Relaxed surfaces of Cu7Ag (Pmmm)

Miller indices refer to the conventional cell with roughly a = 2.7 Å, b = 3.5 Å, c = 10.7 Å. A slab's termination, or an adsorbate's site, needn't be the most stable one. Unless it was free, the lattice is the bulk crystal's, which may come from another functional.

A (110) slab with O2H added as an adsorbate (10 Ag, 70 Cu, 1 H and 2 O atoms), relaxed in r2SCAN with the first 48 atoms held:
83
Lattice="8.727 0 0 0 10.6662 0 0 0 22.7993" pbc="T T F"
Ag 2.74 5.333 5.729
Ag 7.104 5.333 5.729
Cu 2.642 2.534 6.028
Cu 7.006 2.534 6.028
Cu 0.482 3.766 5.976
Cu 4.845 3.766 5.976
Cu 0.482 6.9 5.976
Cu 4.845 6.9 5.976
Cu 2.642 8.133 6.028
Cu 7.006 8.133 6.028
Cu 2.625 0 6.062
Cu 6.989 0 6.062
Cu 0.449 1.262 6.055
Cu 4.812 1.262 6.055
Cu 0.449 9.405 6.055
Cu 4.812 9.405 6.055
Cu 3.33 3.825 8.021
Cu 7.694 3.825 8.021
Ag 1.182 5.333 7.976
Ag 5.546 5.333 7.976
Cu 3.33 6.841 8.021
Cu 7.694 6.841 8.021
Cu 1.124 0 8.102
Cu 5.488 0 8.102
Cu 3.309 1.281 8.099
Cu 7.672 1.281 8.099
Cu 1.136 2.562 8.08
Cu 5.5 2.562 8.08
Cu 1.136 8.105 8.08
Cu 5.5 8.105 8.08
Cu 3.309 9.385 8.099
Cu 7.672 9.385 8.099
Cu 3.958 0 10.15
Cu 8.322 0 10.15
Cu 1.777 1.282 10.15
Cu 6.14 1.282 10.15
Cu 3.958 2.574 10.15
Cu 8.322 2.574 10.15
Cu 1.777 3.821 10.15
Cu 6.14 3.821 10.15
Ag 3.958 5.333 10.15
Ag 8.322 5.333 10.15
Cu 1.777 6.845 10.15
Cu 6.14 6.845 10.15
Cu 3.958 8.092 10.15
Cu 8.322 8.092 10.15
Cu 1.777 9.384 10.15
Cu 6.14 9.384 10.15
Cu 2.43 0 12.187
Cu 6.793 0 12.185
Cu 0.252 1.278 12.189
Cu 4.607 1.279 12.189
Cu 2.438 2.586 12.248
Cu 6.777 2.552 12.2
Cu 2.438 8.082 12.244
Cu 6.779 8.114 12.2
Cu 0.252 9.388 12.189
Cu 4.607 9.388 12.187
Cu 0.228 3.819 12.261
Cu 4.585 3.844 12.3
Ag 2.364 5.332 12.334
Ag 6.737 5.333 12.321
Cu 0.229 6.846 12.261
Cu 4.587 6.824 12.295
Cu 5.285 -0.001 14.226
Cu 7.466 1.242 14.232
Cu 3.101 1.255 14.233
Cu 0.9 2.514 14.247
Cu 5.27 2.502 14.248
Cu 0.903 8.15 14.247
Cu 5.272 8.165 14.247
Cu 3.103 9.409 14.234
Cu 7.468 9.424 14.232
Cu 0.929 10.665 14.227
Cu 7.421 3.699 14.292
Cu 7.424 6.969 14.293
Cu 3.06 3.757 14.404
Cu 3.068 6.909 14.389
Ag 0.674 5.332 14.521
Ag 5.344 5.339 14.621
O 2.968 5.332 15.636
O 3.986 5.255 16.771
H 3.761 6.066 17.248

A (110) slab with O2H added as an adsorbate (10 Ag, 70 Cu, 1 H and 2 O atoms), relaxed in r2SCAN with the first 48 atoms held:
83
Lattice="8.727 0 0 0 10.6662 0 0 0 22.7993" pbc="T T F"
Ag 2.74 5.333 5.729
Ag 7.104 5.333 5.729
Cu 2.642 2.534 6.028
Cu 7.006 2.534 6.028
Cu 0.482 3.766 5.976
Cu 4.845 3.766 5.976
Cu 0.482 6.9 5.976
Cu 4.845 6.9 5.976
Cu 2.642 8.133 6.028
Cu 7.006 8.133 6.028
Cu 2.625 0 6.062
Cu 6.989 0 6.062
Cu 0.449 1.262 6.055
Cu 4.812 1.262 6.055
Cu 0.449 9.405 6.055
Cu 4.812 9.405 6.055
Cu 3.33 3.825 8.021
Cu 7.694 3.825 8.021
Ag 1.182 5.333 7.976
Ag 5.546 5.333 7.976
Cu 3.33 6.841 8.021
Cu 7.694 6.841 8.021
Cu 1.124 0 8.102
Cu 5.488 0 8.102
Cu 3.309 1.281 8.099
Cu 7.672 1.281 8.099
Cu 1.136 2.562 8.08
Cu 5.5 2.562 8.08
Cu 1.136 8.105 8.08
Cu 5.5 8.105 8.08
Cu 3.309 9.385 8.099
Cu 7.672 9.385 8.099
Cu 3.958 0 10.15
Cu 8.322 0 10.15
Cu 1.777 1.282 10.15
Cu 6.14 1.282 10.15
Cu 3.958 2.574 10.15
Cu 8.322 2.574 10.15
Cu 1.777 3.821 10.15
Cu 6.14 3.821 10.15
Ag 3.958 5.333 10.15
Ag 8.322 5.333 10.15
Cu 1.777 6.845 10.15
Cu 6.14 6.845 10.15
Cu 3.958 8.092 10.15
Cu 8.322 8.092 10.15
Cu 1.777 9.384 10.15
Cu 6.14 9.384 10.15
Cu 2.432 0 12.186
Cu 6.791 0.001 12.182
Cu 0.245 1.277 12.187
Cu 4.613 1.278 12.185
Cu 2.419 2.555 12.198
Cu 6.797 2.582 12.239
Cu 2.421 8.112 12.199
Cu 0.242 9.388 12.187
Cu 4.617 9.386 12.187
Cu 0.221 3.835 12.303
Cu 4.599 3.829 12.26
Ag 2.37 5.336 12.317
Cu 0.225 6.836 12.296
Cu 4.601 6.839 12.259
Cu 6.803 8.076 12.258
Ag 6.758 5.337 12.366
Cu 0.926 0.007 14.229
Cu 5.287 0 14.224
Cu 3.099 1.249 14.232
Cu 7.463 1.236 14.232
Cu 5.248 2.51 14.24
Cu 0.926 8.188 14.237
Cu 5.263 8.151 14.248
Cu 3.109 9.425 14.233
Cu 7.467 9.426 14.23
Cu 0.912 2.501 14.252
Cu 3.05 3.722 14.291
Cu 3.062 6.958 14.289
Cu 7.424 3.697 14.385
Cu 7.426 6.949 14.435
Ag 5.062 5.344 14.509
Ag 0.925 5.32 14.584
O 7.981 5.994 16.04
O 7.159 4.751 16.203
H 7.534 4.388 17.02

A (110) slab with O2H added as an adsorbate (10 Ag, 70 Cu, 1 H and 2 O atoms), relaxed in r2SCAN with the first 48 atoms held:
83
Lattice="8.727 0 0 0 10.6662 0 0 0 22.7993" pbc="T T F"
Ag 2.74 5.333 5.729
Ag 7.104 5.333 5.729
Cu 2.642 2.534 6.028
Cu 7.006 2.534 6.028
Cu 0.482 3.766 5.976
Cu 4.845 3.766 5.976
Cu 0.482 6.9 5.976
Cu 4.845 6.9 5.976
Cu 2.642 8.133 6.028
Cu 7.006 8.133 6.028
Cu 2.625 0 6.062
Cu 6.989 0 6.062
Cu 0.449 1.262 6.055
Cu 4.812 1.262 6.055
Cu 0.449 9.405 6.055
Cu 4.812 9.405 6.055
Cu 3.33 3.825 8.021
Cu 7.694 3.825 8.021
Ag 1.182 5.333 7.976
Ag 5.546 5.333 7.976
Cu 3.33 6.841 8.021
Cu 7.694 6.841 8.021
Cu 1.124 0 8.102
Cu 5.488 0 8.102
Cu 3.309 1.281 8.099
Cu 7.672 1.281 8.099
Cu 1.136 2.562 8.08
Cu 5.5 2.562 8.08
Cu 1.136 8.105 8.08
Cu 5.5 8.105 8.08
Cu 3.309 9.385 8.099
Cu 7.672 9.385 8.099
Cu 3.958 0 10.15
Cu 8.322 0 10.15
Cu 1.777 1.282 10.15
Cu 6.14 1.282 10.15
Cu 3.958 2.574 10.15
Cu 8.322 2.574 10.15
Cu 1.777 3.821 10.15
Cu 6.14 3.821 10.15
Ag 3.958 5.333 10.15
Ag 8.322 5.333 10.15
Cu 1.777 6.845 10.15
Cu 6.14 6.845 10.15
Cu 3.958 8.092 10.15
Cu 8.322 8.092 10.15
Cu 1.777 9.384 10.15
Cu 6.14 9.384 10.15
Cu 6.8 0.002 12.182
Cu 0.262 1.301 12.222
Cu 4.618 1.281 12.187
Cu 2.423 2.564 12.235
Cu 6.791 2.564 12.197
Cu 2.417 8.102 12.207
Cu 6.781 8.114 12.202
Cu 0.244 9.386 12.185
Cu 4.609 9.388 12.19
Cu 2.429 10.663 12.182
Cu 0.235 3.824 12.295
Cu 4.574 3.825 12.307
Ag 6.734 5.336 12.306
Cu 0.231 6.827 12.28
Cu 4.586 6.844 12.268
Ag 2.38 5.311 12.359
Cu 3.144 1.194 14.204
Cu 7.47 1.258 14.225
Cu 5.308 2.502 14.25
Cu 3.104 9.396 14.235
Cu 7.466 9.417 14.23
Cu 0.93 10.645 14.219
Cu 5.308 10.653 14.226
Cu 0.898 2.494 14.339
Cu 7.412 3.769 14.281
Cu 3.074 6.927 14.305
Cu 7.39 6.945 14.297
Cu 5.263 8.146 14.26
Cu 0.906 8.154 14.256
Cu 3.148 3.728 14.384
Ag 5.187 5.364 14.551
Ag 0.735 5.463 14.562
O 1.989 3.166 15.866
O 1.408 4.346 16.601
H 0.722 3.903 17.123

A (001) slab (1 Ag and 7 Cu atoms), relaxed in RPBE with the first 5 atoms held:
8
Lattice="2.6891 0 0 0 3.6114 0 0 0 23.7075" pbc="T T F"
Cu 1.345 1.806 6.007
Cu 0 0 7.176
Cu 1.345 1.806 8.521
Cu 0 0 9.814
Cu 1.345 1.806 11.108
Cu 0 0 12.399
Cu 1.345 1.806 13.686
Ag 0 0 15.243

A (001) slab with H added as an adsorbate (4 Ag, 28 Cu and 1 H atoms), relaxed in RPBE with the first 20 atoms held:
33
Lattice="5.3782 3.6114 0 -5.3782 3.6114 0 0 0 23.7075" pbc="T T F"
Ag 0 0 5.959
Ag -2.689 3.611 5.959
Ag 0 3.611 5.959
Ag 2.689 3.611 5.959
Cu -1.345 1.806 7.516
Cu 1.345 1.806 7.516
Cu -1.345 5.417 7.516
Cu 1.345 5.417 7.516
Cu 0 0 8.796
Cu -2.689 3.611 8.796
Cu 0 3.611 8.796
Cu 2.689 3.611 8.796
Cu -1.345 1.806 10.1
Cu 1.345 1.806 10.1
Cu -1.345 5.417 10.1
Cu 1.345 5.417 10.1
Cu 0 0 11.393
Cu -2.689 3.611 11.393
Cu 0 3.611 11.393
Cu 2.689 3.611 11.393
Cu -1.344 1.79 12.66
Cu 1.344 1.79 12.66
Cu -1.339 5.43 12.679
Cu 1.339 5.43 12.679
Cu -2.681 3.575 14.013
Cu 0 3.621 13.982
Cu 2.681 3.575 14.013
Cu 0 7.197 14.117
Cu -1.348 1.81 15.212
Cu 1.348 1.81 15.212
Cu -1.375 5.349 15.194
Cu 1.375 5.349 15.194
H 0 0.882 15.748

A (001) slab with H added as an adsorbate (4 Ag, 28 Cu and 1 H atoms), relaxed in RPBE with the first 20 atoms held:
33
Lattice="5.3782 3.6114 0 -5.3782 3.6114 0 0 0 23.7075" pbc="T T F"
Ag 0 0 5.959
Ag -2.689 3.611 5.959
Ag 0 3.611 5.959
Ag 2.689 3.611 5.959
Cu -1.345 1.806 7.516
Cu 1.345 1.806 7.516
Cu -1.345 5.417 7.516
Cu 1.345 5.417 7.516
Cu 0 0 8.796
Cu -2.689 3.611 8.796
Cu 0 3.611 8.796
Cu 2.689 3.611 8.796
Cu -1.345 1.806 10.1
Cu 1.345 1.806 10.1
Cu -1.345 5.417 10.1
Cu 1.345 5.417 10.1
Cu 0 0 11.393
Cu -2.689 3.611 11.393
Cu 0 3.611 11.393
Cu 2.689 3.611 11.393
Cu -1.334 1.806 12.675
Cu 1.345 1.806 12.682
Cu -1.345 5.417 12.682
Cu 1.334 5.417 12.675
Cu 0 0 14.026
Cu -2.689 3.584 13.998
Cu 0 3.611 14.026
Cu 2.689 3.639 13.998
Cu -1.319 1.806 15.183
Cu 1.319 5.417 15.183
Cu 1.4 1.806 15.252
Cu -1.4 5.417 15.252
H 2.689 1.806 16.299

A (001) slab with H added as an adsorbate (4 Ag, 28 Cu and 1 H atoms), relaxed in RPBE with the first 20 atoms held:
33
Lattice="5.3782 3.6114 0 -5.3782 3.6114 0 0 0 23.7075" pbc="T T F"
Ag 0 0 5.959
Ag -2.689 3.611 5.959
Ag 0 3.611 5.959
Ag 2.689 3.611 5.959
Cu -1.345 1.806 7.516
Cu 1.345 1.806 7.516
Cu -1.345 5.417 7.516
Cu 1.345 5.417 7.516
Cu 0 0 8.796
Cu -2.689 3.611 8.796
Cu 0 3.611 8.796
Cu 2.689 3.611 8.796
Cu -1.345 1.806 10.1
Cu 1.345 1.806 10.1
Cu -1.345 5.417 10.1
Cu 1.345 5.417 10.1
Cu 0 0 11.393
Cu -2.689 3.611 11.393
Cu 0 3.611 11.393
Cu 2.689 3.611 11.393
Cu 1.345 1.814 12.645
Cu 1.345 5.409 12.645
Cu -1.345 1.806 12.685
Cu -1.345 5.417 12.685
Cu 0.005 3.611 14.028
Cu 2.684 3.611 14.028
Cu 0 0 14.053
Cu -2.689 3.611 14.053
Cu -1.345 1.806 15.202
Cu 1.345 1.827 15.196
Cu -1.345 5.417 15.202
Cu 1.345 5.396 15.196
H -4.034 3.611 15.349

A (001) slab with H added as an adsorbate (4 Ag, 28 Cu and 1 H atoms), relaxed in RPBE with the first 20 atoms held:
33
Lattice="5.3782 3.6114 0 -5.3782 3.6114 0 0 0 23.7075" pbc="T T F"
Ag 0 0 5.959
Ag -2.689 3.611 5.959
Ag 0 3.611 5.959
Ag 2.689 3.611 5.959
Cu -1.345 1.806 7.516
Cu 1.345 1.806 7.516
Cu -1.345 5.417 7.516
Cu 1.345 5.417 7.516
Cu 0 0 8.796
Cu -2.689 3.611 8.796
Cu 0 3.611 8.796
Cu 2.689 3.611 8.796
Cu -1.345 1.806 10.1
Cu 1.345 1.806 10.1
Cu -1.345 5.417 10.1
Cu 1.345 5.417 10.1
Cu 0 0 11.393
Cu -2.689 3.611 11.393
Cu 0 3.611 11.393
Cu 2.689 3.611 11.393
Cu -1.347 1.796 12.666
Cu 1.347 1.796 12.666
Cu -1.347 5.427 12.666
Cu 1.347 5.427 12.666
Cu 0 0 14.011
Cu -2.608 3.611 14.028
Cu 0 3.611 14.041
Cu 2.608 3.611 14.028
Cu -1.342 1.748 15.205
Cu 1.342 1.748 15.205
Cu -1.342 5.475 15.205
Cu 1.342 5.475 15.205
H 0 0 15.663

A (001) slab with OH added as an adsorbate (4 Ag, 28 Cu, 1 H and 1 O atoms), relaxed in RPBE with the first 20 atoms held:
34
Lattice="5.3782 3.6114 0 -5.3782 3.6114 0 0 0 23.7075" pbc="T T F"
Ag 0 0 5.959
Ag -2.689 3.611 5.959
Ag 0 3.611 5.959
Ag 2.689 3.611 5.959
Cu -1.345 1.806 7.516
Cu 1.345 1.806 7.516
Cu -1.345 5.417 7.516
Cu 1.345 5.417 7.516
Cu 0 0 8.796
Cu -2.689 3.611 8.796
Cu 0 3.611 8.796
Cu 2.689 3.611 8.796
Cu -1.345 1.806 10.1
Cu 1.345 1.806 10.1
Cu -1.345 5.417 10.1
Cu 1.345 5.417 10.1
Cu 0 0 11.393
Cu -2.689 3.611 11.393
Cu 0 3.611 11.393
Cu 2.689 3.611 11.393
Cu -1.338 1.808 12.666
Cu 1.334 1.804 12.71
Cu -1.334 5.416 12.71
Cu 1.338 5.419 12.666
Cu -2.689 3.61 13.988
Cu -0.001 3.607 14.03
Cu 2.689 3.617 13.968
Cu 0.001 7.218 14.03
Cu -1.356 1.797 15.168
Cu 1.356 5.409 15.168
Cu 1.314 1.811 15.308
Cu -1.314 5.422 15.308
O 2.689 1.815 16.741
H -2.689 4.579 17.217

A (001) slab with OH added as an adsorbate (4 Ag, 28 Cu, 1 H and 1 O atoms), relaxed in RPBE with the first 20 atoms held:
34
Lattice="5.3782 3.6114 0 -5.3782 3.6114 0 0 0 23.7075" pbc="T T F"
Ag 0 0 5.959
Ag -2.689 3.611 5.959
Ag 0 3.611 5.959
Ag 2.689 3.611 5.959
Cu -1.345 1.806 7.516
Cu 1.345 1.806 7.516
Cu -1.345 5.417 7.516
Cu 1.345 5.417 7.516
Cu 0 0 8.796
Cu -2.689 3.611 8.796
Cu 0 3.611 8.796
Cu 2.689 3.611 8.796
Cu -1.345 1.806 10.1
Cu 1.345 1.806 10.1
Cu -1.345 5.417 10.1
Cu 1.345 5.417 10.1
Cu 0 0 11.393
Cu -2.689 3.611 11.393
Cu 0 3.611 11.393
Cu 2.689 3.611 11.393
Cu -1.338 1.806 12.675
Cu 1.345 1.807 12.716
Cu -1.351 5.418 12.675
Cu 1.345 5.416 12.67
Cu -0.004 0.002 13.999
Cu -2.685 3.614 13.999
Cu -0.001 3.612 14.011
Cu 2.69 3.612 14.011
Cu -1.362 1.808 15.192
Cu -1.327 5.42 15.192
Cu 1.345 5.425 15.177
Cu 1.345 1.812 15.283
O 1.345 1.678 17.126
H 1.345 2.55 17.555

A (110) slab (4 Ag and 28 Cu atoms), relaxed in RPBE:
32
Lattice="4.5027 0 0 0 10.8865 0 0 0 20.8706" pbc="T T F"
Ag 4.48 5.443 6.974
Cu 2.164 3.864 7.238
Cu 2.164 7.022 7.238
Cu 4.39 0 7.293
Cu 2.143 1.296 7.294
Cu 4.401 2.602 7.279
Cu 4.401 8.285 7.279
Cu 2.143 9.59 7.294
Cu 0.623 3.924 9.346
Ag 2.905 5.443 9.314
Cu 0.623 6.963 9.346
Cu 2.865 0 9.391
Cu 0.614 1.311 9.389
Cu 2.871 2.627 9.388
Cu 2.871 8.259 9.388
Cu 0.614 9.576 9.389
Cu 1.323 0 11.48
Cu 3.573 1.311 11.482
Cu 1.316 2.627 11.482
Cu 3.564 3.924 11.525
Cu 3.564 6.963 11.525
Cu 1.316 8.259 11.482
Cu 3.573 9.576 11.482
Ag 1.282 5.443 11.557
Cu 4.299 0 13.578
Cu 2.044 1.296 13.576
Cu 4.289 2.602 13.592
Cu 2.024 3.864 13.633
Cu 2.024 7.022 13.633
Cu 4.289 8.285 13.592
Cu 2.044 9.59 13.576
Ag 4.209 5.443 13.896

A (110) slab with H added as an adsorbate (8 Ag, 56 Cu and 1 H atoms), relaxed in RPBE with the first 32 atoms held:
65
Lattice="9.0053 0 0 0 10.8865 0 0 0 20.8706" pbc="T T F"
Ag 4.48 5.443 5.724
Ag 8.983 5.443 5.724
Cu 4.39 0 6.043
Cu 8.893 0 6.043
Cu 2.143 1.296 6.044
Cu 6.646 1.296 6.044
Cu 4.401 2.602 6.029
Cu 8.904 2.602 6.029
Cu 2.164 3.864 5.988
Cu 6.666 3.864 5.988
Cu 2.164 7.022 5.988
Cu 6.666 7.022 5.988
Cu 4.401 8.285 6.029
Cu 8.904 8.285 6.029
Cu 2.143 9.59 6.044
Cu 6.646 9.59 6.044
Cu 2.865 0 8.141
Cu 7.367 0 8.141
Cu 0.614 1.311 8.139
Cu 5.117 1.311 8.139
Cu 2.871 2.627 8.138
Cu 7.374 2.627 8.138
Cu 0.623 3.924 8.096
Cu 5.125 3.924 8.096
Ag 2.905 5.443 8.064
Ag 7.408 5.443 8.064
Cu 0.623 6.963 8.096
Cu 5.125 6.963 8.096
Cu 2.871 8.259 8.138
Cu 7.374 8.259 8.138
Cu 0.614 9.576 8.139
Cu 5.117 9.576 8.139
Cu 1.334 0 10.218
Cu 5.82 0 10.248
Cu 3.593 1.31 10.22
Cu 8.091 1.31 10.224
Cu 1.34 2.605 10.248
Cu 5.835 2.627 10.226
Cu 1.34 8.282 10.248
Cu 5.835 8.26 10.226
Cu 3.593 9.576 10.22
Cu 8.091 9.577 10.224
Cu 3.571 3.924 10.267
Cu 8.078 3.922 10.267
Ag 1.289 5.443 10.295
Ag 5.793 5.443 10.304
Cu 3.571 6.962 10.267
Cu 8.078 6.964 10.267
Cu 8.8 0 12.309
Cu 6.562 1.299 12.316
Cu 4.321 2.625 12.314
Cu 8.813 2.595 12.326
Cu 4.321 8.261 12.314
Cu 8.813 8.292 12.326
Cu 6.562 9.588 12.316
Cu 4.321 0 12.379
Cu 2.065 1.294 12.369
Cu 2.037 3.862 12.366
Cu 6.553 3.865 12.37
Cu 2.037 7.025 12.366
Cu 6.553 7.021 12.37
Cu 2.065 9.592 12.369
Ag 4.218 5.443 12.633
Ag 8.731 5.443 12.63
H 2.821 0 13.273

A (110) slab with H added as an adsorbate (8 Ag, 56 Cu and 1 H atoms), relaxed in RPBE with the first 32 atoms held:
65
Lattice="9.0053 0 0 0 10.8865 0 0 0 20.8706" pbc="T T F"
Ag 4.48 5.443 5.724
Ag 8.983 5.443 5.724
Cu 4.39 0 6.043
Cu 8.893 0 6.043
Cu 2.143 1.296 6.044
Cu 6.646 1.296 6.044
Cu 4.401 2.602 6.029
Cu 8.904 2.602 6.029
Cu 2.164 3.864 5.988
Cu 6.666 3.864 5.988
Cu 2.164 7.022 5.988
Cu 6.666 7.022 5.988
Cu 4.401 8.285 6.029
Cu 8.904 8.285 6.029
Cu 2.143 9.59 6.044
Cu 6.646 9.59 6.044
Cu 2.865 0 8.141
Cu 7.367 0 8.141
Cu 0.614 1.311 8.139
Cu 5.117 1.311 8.139
Cu 2.871 2.627 8.138
Cu 7.374 2.627 8.138
Cu 0.623 3.924 8.096
Cu 5.125 3.924 8.096
Ag 2.905 5.443 8.064
Ag 7.408 5.443 8.064
Cu 0.623 6.963 8.096
Cu 5.125 6.963 8.096
Cu 2.871 8.259 8.138
Cu 7.374 8.259 8.138
Cu 0.614 9.576 8.139
Cu 5.117 9.576 8.139
Cu 1.342 0.016 10.239
Cu 5.842 0.002 10.22
Cu 3.579 1.314 10.242
Cu 8.103 1.317 10.239
Cu 1.334 2.628 10.193
Cu 5.835 2.626 10.222
Cu 1.332 8.259 10.223
Cu 5.832 8.262 10.225
Cu 3.589 9.58 10.227
Cu 8.093 9.578 10.223
Cu 3.572 3.921 10.285
Cu 8.09 3.91 10.283
Ag 1.303 5.425 10.32
Ag 5.799 5.442 10.296
Cu 3.578 6.966 10.269
Cu 8.084 6.963 10.265
Cu 4.323 0.003 12.315
Cu 6.58 1.293 12.31
Cu 4.343 2.594 12.329
Cu 4.308 8.292 12.328
Cu 8.813 8.287 12.323
Cu 2.07 9.591 12.307
Cu 6.564 9.593 12.312
Cu 8.813 10.86 12.312
Cu 2.066 1.3 12.369
Cu 8.827 2.592 12.385
Cu 2.046 3.848 12.405
Cu 6.556 3.857 12.361
Cu 2.044 7.029 12.364
Cu 6.533 7.034 12.361
Ag 4.22 5.442 12.619
Ag 8.705 5.474 12.623
H 1.294 2.568 13.329

A (110) slab with H added as an adsorbate (8 Ag, 56 Cu and 1 H atoms), relaxed in RPBE with the first 32 atoms held:
65
Lattice="9.0053 0 0 0 10.8865 0 0 0 20.8706" pbc="T T F"
Ag 4.48 5.443 5.724
Ag 8.983 5.443 5.724
Cu 4.39 0 6.043
Cu 8.893 0 6.043
Cu 2.143 1.296 6.044
Cu 6.646 1.296 6.044
Cu 4.401 2.602 6.029
Cu 8.904 2.602 6.029
Cu 2.164 3.864 5.988
Cu 6.666 3.864 5.988
Cu 2.164 7.022 5.988
Cu 6.666 7.022 5.988
Cu 4.401 8.285 6.029
Cu 8.904 8.285 6.029
Cu 2.143 9.59 6.044
Cu 6.646 9.59 6.044
Cu 2.865 0 8.141
Cu 7.367 0 8.141
Cu 0.614 1.311 8.139
Cu 5.117 1.311 8.139
Cu 2.871 2.627 8.138
Cu 7.374 2.627 8.138
Cu 0.623 3.924 8.096
Cu 5.125 3.924 8.096
Ag 2.905 5.443 8.064
Ag 7.408 5.443 8.064
Cu 0.623 6.963 8.096
Cu 5.125 6.963 8.096
Cu 2.871 8.259 8.138
Cu 7.374 8.259 8.138
Cu 0.614 9.576 8.139
Cu 5.117 9.576 8.139
Cu 1.339 0 10.224
Cu 5.845 0 10.223
Cu 3.595 1.31 10.225
Cu 1.335 2.625 10.214
Cu 5.837 2.625 10.223
Cu 1.329 8.259 10.224
Cu 5.835 8.258 10.224
Cu 3.591 9.576 10.228
Cu 8.093 9.575 10.222
Cu 8.108 1.332 10.251
Cu 3.554 3.923 10.302
Cu 8.077 3.923 10.255
Ag 1.293 5.438 10.306
Ag 5.792 5.443 10.296
Cu 8.084 6.945 10.28
Cu 3.578 6.963 10.265
Cu 2.087 1.268 12.297
Cu 6.582 1.298 12.308
Cu 4.314 2.589 12.327
Cu 4.322 8.287 12.325
Cu 8.816 8.283 12.326
Cu 2.073 9.587 12.312
Cu 6.579 9.589 12.31
Cu 4.339 10.882 12.315
Cu 8.831 10.88 12.309
Cu 8.824 2.609 12.387
Cu 2.033 3.841 12.433
Cu 6.527 3.866 12.352
Cu 2.054 7.042 12.352
Cu 6.551 7.021 12.362
Ag 4.217 5.446 12.626
Ag 8.719 5.465 12.67
H 0.636 3.721 13.408

A (110) slab with OH added as an adsorbate (8 Ag, 56 Cu, 1 H and 1 O atoms), relaxed in RPBE with the first 32 atoms held:
66
Lattice="9.0053 0 0 0 10.8865 0 0 0 20.8706" pbc="T T F"
Ag 4.48 5.443 5.724
Ag 8.983 5.443 5.724
Cu 4.39 0 6.043
Cu 8.893 0 6.043
Cu 2.143 1.296 6.044
Cu 6.646 1.296 6.044
Cu 4.401 2.602 6.029
Cu 8.904 2.602 6.029
Cu 2.164 3.864 5.988
Cu 6.666 3.864 5.988
Cu 2.164 7.022 5.988
Cu 6.666 7.022 5.988
Cu 4.401 8.285 6.029
Cu 8.904 8.285 6.029
Cu 2.143 9.59 6.044
Cu 6.646 9.59 6.044
Cu 2.865 0 8.141
Cu 7.367 0 8.141
Cu 0.614 1.311 8.139
Cu 5.117 1.311 8.139
Cu 2.871 2.627 8.138
Cu 7.374 2.627 8.138
Cu 0.623 3.924 8.096
Cu 5.125 3.924 8.096
Ag 2.905 5.443 8.064
Ag 7.408 5.443 8.064
Cu 0.623 6.963 8.096
Cu 5.125 6.963 8.096
Cu 2.871 8.259 8.138
Cu 7.374 8.259 8.138
Cu 0.614 9.576 8.139
Cu 5.117 9.576 8.139
Cu 1.336 0 10.213
Cu 5.842 0 10.221
Cu 3.588 1.307 10.219
Cu 8.095 1.31 10.219
Cu 5.832 2.621 10.213
Cu 5.832 8.265 10.213
Cu 3.588 9.58 10.219
Cu 8.095 9.577 10.219
Cu 1.351 2.649 10.262
Cu 3.575 3.93 10.295
Cu 8.094 3.921 10.262
Ag 1.311 5.443 10.33
Ag 5.799 5.443 10.303
Cu 3.575 6.956 10.295
Cu 8.094 6.966 10.262
Cu 1.351 8.237 10.262
Cu 4.325 0 12.317
Cu 8.826 0 12.313
Cu 2.068 1.276 12.309
Cu 6.571 1.28 12.314
Cu 4.32 2.562 12.315
Cu 8.798 2.57 12.32
Cu 4.32 8.325 12.315
Cu 8.798 8.317 12.32
Cu 2.068 9.611 12.309
Cu 6.571 9.607 12.314
Cu 6.537 3.81 12.356
Cu 6.537 7.076 12.356
Cu 2.032 3.786 12.486
Cu 2.032 7.101 12.486
Ag 8.622 5.443 12.591
Ag 4.347 5.443 12.656
O 2.08 5.444 13.713
H 2.092 5.443 14.686

A (110) slab with OH added as an adsorbate (8 Ag, 56 Cu, 1 H and 1 O atoms), relaxed in RPBE with the first 32 atoms held:
66
Lattice="9.0053 0 0 0 10.8865 0 0 0 20.8706" pbc="T T F"
Ag 4.48 5.443 5.724
Ag 8.983 5.443 5.724
Cu 4.39 0 6.043
Cu 8.893 0 6.043
Cu 2.143 1.296 6.044
Cu 6.646 1.296 6.044
Cu 4.401 2.602 6.029
Cu 8.904 2.602 6.029
Cu 2.164 3.864 5.988
Cu 6.666 3.864 5.988
Cu 2.164 7.022 5.988
Cu 6.666 7.022 5.988
Cu 4.401 8.285 6.029
Cu 8.904 8.285 6.029
Cu 2.143 9.59 6.044
Cu 6.646 9.59 6.044
Cu 2.865 0 8.141
Cu 7.367 0 8.141
Cu 0.614 1.311 8.139
Cu 5.117 1.311 8.139
Cu 2.871 2.627 8.138
Cu 7.374 2.627 8.138
Cu 0.623 3.924 8.096
Cu 5.125 3.924 8.096
Ag 2.905 5.443 8.064
Ag 7.408 5.443 8.064
Cu 0.623 6.963 8.096
Cu 5.125 6.963 8.096
Cu 2.871 8.259 8.138
Cu 7.374 8.259 8.138
Cu 0.614 9.576 8.139
Cu 5.117 9.576 8.139
Cu 8.101 1.313 10.214
Cu 5.831 2.629 10.22
Cu 5.831 8.257 10.22
Cu 8.101 9.574 10.214
Cu 1.357 0 10.252
Cu 5.825 0 10.253
Cu 3.586 1.302 10.254
Cu 1.342 2.616 10.255
Cu 3.562 3.932 10.257
Cu 8.067 3.925 10.258
Ag 1.264 5.443 10.271
Ag 5.782 5.443 10.297
Cu 3.562 6.955 10.257
Cu 8.067 6.961 10.258
Cu 1.342 8.271 10.255
Cu 3.587 9.585 10.254
Cu 8.777 0 12.283
Cu 6.587 1.326 12.309
Cu 8.792 2.635 12.323
Cu 4.328 2.667 12.294
Cu 4.328 8.219 12.294
Cu 8.792 8.252 12.323
Cu 6.587 9.561 12.309
Cu 4.428 0 12.38
Cu 2.008 1.413 12.375
Cu 2.034 3.946 12.366
Cu 6.548 3.887 12.375
Cu 2.034 6.941 12.366
Cu 6.549 7 12.375
Cu 2.008 9.474 12.375
Ag 8.722 5.443 12.636
Ag 4.247 5.443 12.665
O 2.81 0 13.644
H 2.821 -0.001 14.615

A (001) slab (2 Ag and 14 Cu atoms), relaxed in r2SCAN:
16
Lattice="2.6336 0 0 0 6.9583 0 0 0 25.0662" pbc="T T F"
Ag 0 0 7.34
Cu 1.317 1.829 8.764
Cu 1.317 5.13 8.764
Cu 0 0 9.982
Cu 0 3.479 10.01
Cu 1.317 1.74 11.272
Cu 1.317 5.219 11.272
Cu 0 0 12.52
Cu 0 3.479 12.546
Cu 1.317 1.739 13.795
Cu 1.317 5.219 13.795
Cu 0 0 15.056
Cu 0 3.479 15.085
Cu 1.317 1.65 16.302
Cu 1.317 5.308 16.302
Ag 0 3.479 17.726
